Relaxed surfaces of CaCu3Co4O12 (Im-3)

Miller indices refer to the conventional cell with roughly a = 7.1 Å. A slab's termination, or an adsorbate's site, needn't be the most stable one. Unless it was free, the lattice is the bulk crystal's, which may come from another functional.

A (211) slab (4 Ca, 16 Co, 12 Cu and 48 O atoms, net moment 17.2 μB), relaxed in r2SCAN with the first 31 atoms held:
80
Lattice="6.1157 0 0 -0.0001 9.9869 0 0 0 26.7692" pbc="T T F"
O 6.054 0.883 11.282
O 2.1 9.33 11.412
Cu 2.038 2.497 11.455
Co 5.096 2.497 11.455
O 1.977 5.65 11.499
Cu 2.038 7.49 11.455
Co 5.096 7.49 11.455
O 4.138 4.111 11.629
O 3.541 1.539 11.922
O 4.613 9.104 12.301
O 0.536 7.415 12.518
O 4.138 6.532 12.766
Cu 0 0 12.897
Co 3.058 0 12.897
Ca 0 4.994 12.897
Co 3.058 4.994 12.897
O 1.977 3.455 13.027
O 5.58 2.572 13.276
O 1.502 0.883 13.493
O 2.574 8.448 13.872
O 1.977 5.876 14.164
Co 1.019 2.497 14.338
Cu 4.077 2.497 14.338
O 4.138 4.337 14.295
Co 1.019 7.49 14.338
Cu 4.077 7.49 14.338
O 4.016 0.657 14.382
O 0.061 9.104 14.512
O 5.58 6.533 14.804
O 0.536 4.111 15.184
O 2.574 2.422 15.401
O 1.627 2.523 7.661
O 4.369 8.328 8.027
O 4.091 6.072 8.454
Cu 0.064 2.474 8.616
O 0.088 4.318 8.586
Cu 5.798 7.37 8.573
Co 2.923 7.475 8.648
O 0.016 0.636 8.683
Co 2.921 2.604 8.717
O 2.162 9.128 8.75
O 1.344 6.544 8.868
O 2.6 4.249 9.372
O 4.564 2.397 9.571
O 2.168 1.453 9.923
Co 1.018 4.988 9.907
Cu 4.1 5.068 10.002
Ca 4.131 9.945 9.957
Co 1.037 9.966 9.955
O 5.998 8.474 10.088
O 3.547 7.575 10.475
O 5.602 5.881 10.617
O 0.553 3.44 10.947
Co 5.109 0.031 15.804
O 0.143 1.539 15.751
Cu 2.091 4.96 15.751
Co 5.113 5.005 15.772
Ca 2.061 9.955 15.754
O 3.98 8.469 15.929
O 1.505 7.538 16.18
O 3.578 5.869 16.398
O 4.677 3.46 16.911
O 0.115 9.354 17.105
O 4.078 0.852 17.18
Co 3.162 2.431 17.209
Cu 6.088 7.544 17.189
O 6.012 5.721 17.258
Co 3.074 7.453 17.272
Cu 0.109 2.566 17.398
O 2.256 4.037 17.38
O 1.643 1.643 17.947
O 4.617 7.552 18.334
O 2.514 8.984 18.267
Co 1.155 5.009 18.482
Ca 4.227 5.149 18.556
O 2.245 6.366 18.689
Cu 4.238 9.528 18.704
Co 1.03 9.976 18.653
O 0.074 3.733 18.995
O 5.741 0.066 19.623

A (301) slab (5 Ca, 20 Co, 15 Cu and 60 O atoms, net moment 21 μB), relaxed in r2SCAN with the first 38 atoms held:
100
Lattice="7.0619 0 0 3.5309 11.1656 0 0 0 26.412" pbc="T T F"
O 1.248 2.401 11.288
O 5.814 2.401 11.288
O 3.531 7.06 11.413
O 7.062 10.67 11.75
Cu 3.531 4.466 11.976
Ca 7.062 4.466 11.976
Co 5.296 10.049 11.976
Co 8.827 10.049 11.976
O 3.531 9.428 12.203
O 3.531 1.872 12.539
O 5.814 6.531 12.665
O 8.31 6.531 12.665
O 1.354 0.395 13.025
O 5.707 0.395 13.025
Co 1.765 2.233 13.093
Co 5.296 2.233 13.093
Cu 3.531 7.816 13.093
Cu 7.062 7.816 13.093
O 2.176 4.072 13.16
O 4.885 4.072 13.16
O 5.814 9.101 13.521
O 8.31 9.101 13.521
O 7.062 2.594 13.646
O 3.531 6.204 13.983
Cu 0 0 14.209
Ca 3.531 0 14.209
Co 1.765 5.583 14.209
Co 5.296 5.583 14.209
O 7.062 4.962 14.436
O 3.531 8.572 14.772
O 2.283 2.065 14.898
O 4.779 2.065 14.898
Cu 3.531 3.35 15.326
Cu 7.062 3.35 15.326
O 5.707 7.094 15.258
O 8.416 7.094 15.258
Co 5.296 8.933 15.326
Co 8.827 8.933 15.326
Ca 3.514 2.787 7.45
O 7.052 0.145 7.918
O 2.27 4.434 8.215
O 4.847 4.433 8.156
Cu 7.052 1.972 8.277
O 1.731 1.897 8.386
O 5.31 1.882 8.413
O 5.674 9.494 8.414
O 8.432 9.484 8.416
Cu 3.535 5.654 8.67
Co 8.758 11.149 8.665
Co 5.347 11.161 8.658
Cu 6.33 5.476 8.775
O 4.929 6.819 9.037
O 7.057 3.679 9.122
O 2.317 6.897 9.143
O 3.521 0.353 9.163
Cu 7.054 8.974 9.596
Co 5.21 3.345 9.73
Co 1.832 3.423 9.699
Ca 3.542 8.866 9.676
O 3.51 2.776 9.971
O 7.083 6.277 10.295
O 4.769 11.005 10.485
O 9.358 10.995 10.483
O 4.924 4.844 10.821
O 2.115 4.851 10.832
Co 8.827 6.69 10.819
O 5.668 8.573 10.825
O 8.426 8.557 10.827
Cu 3.512 1.129 10.864
Co 5.305 6.722 10.883
Cu 7.062 1.099 10.955
O 4.915 10.783 15.372
O 9.207 10.788 15.371
O 2.304 4.65 15.69
O 4.787 4.627 15.686
O 7.062 9.253 15.903
O 7.062 1.676 16.084
Ca 3.524 6.651 16.443
Co 1.723 1.149 16.519
Co 5.332 1.137 16.516
Cu 7.059 6.609 16.495
O 3.534 0.521 16.708
O 7.08 4.13 17.008
O 4.787 8.823 17.102
O 9.338 8.82 17.099
O 2.148 2.628 17.541
Co 1.801 4.318 17.532
Co 5.217 4.324 17.537
Cu 3.53 10.141 17.484
O 4.985 2.633 17.555
Cu 7.072 10.084 17.639
O 5.691 6.174 17.764
O 8.415 6.168 17.771
O 1.314 0.168 17.904
O 5.739 0.155 17.905
O 3.525 4.784 18.098
Co 5.305 7.818 18.626
Co 8.834 7.812 18.639
O 7.067 8.555 18.795
O 3.526 7.675 19.135
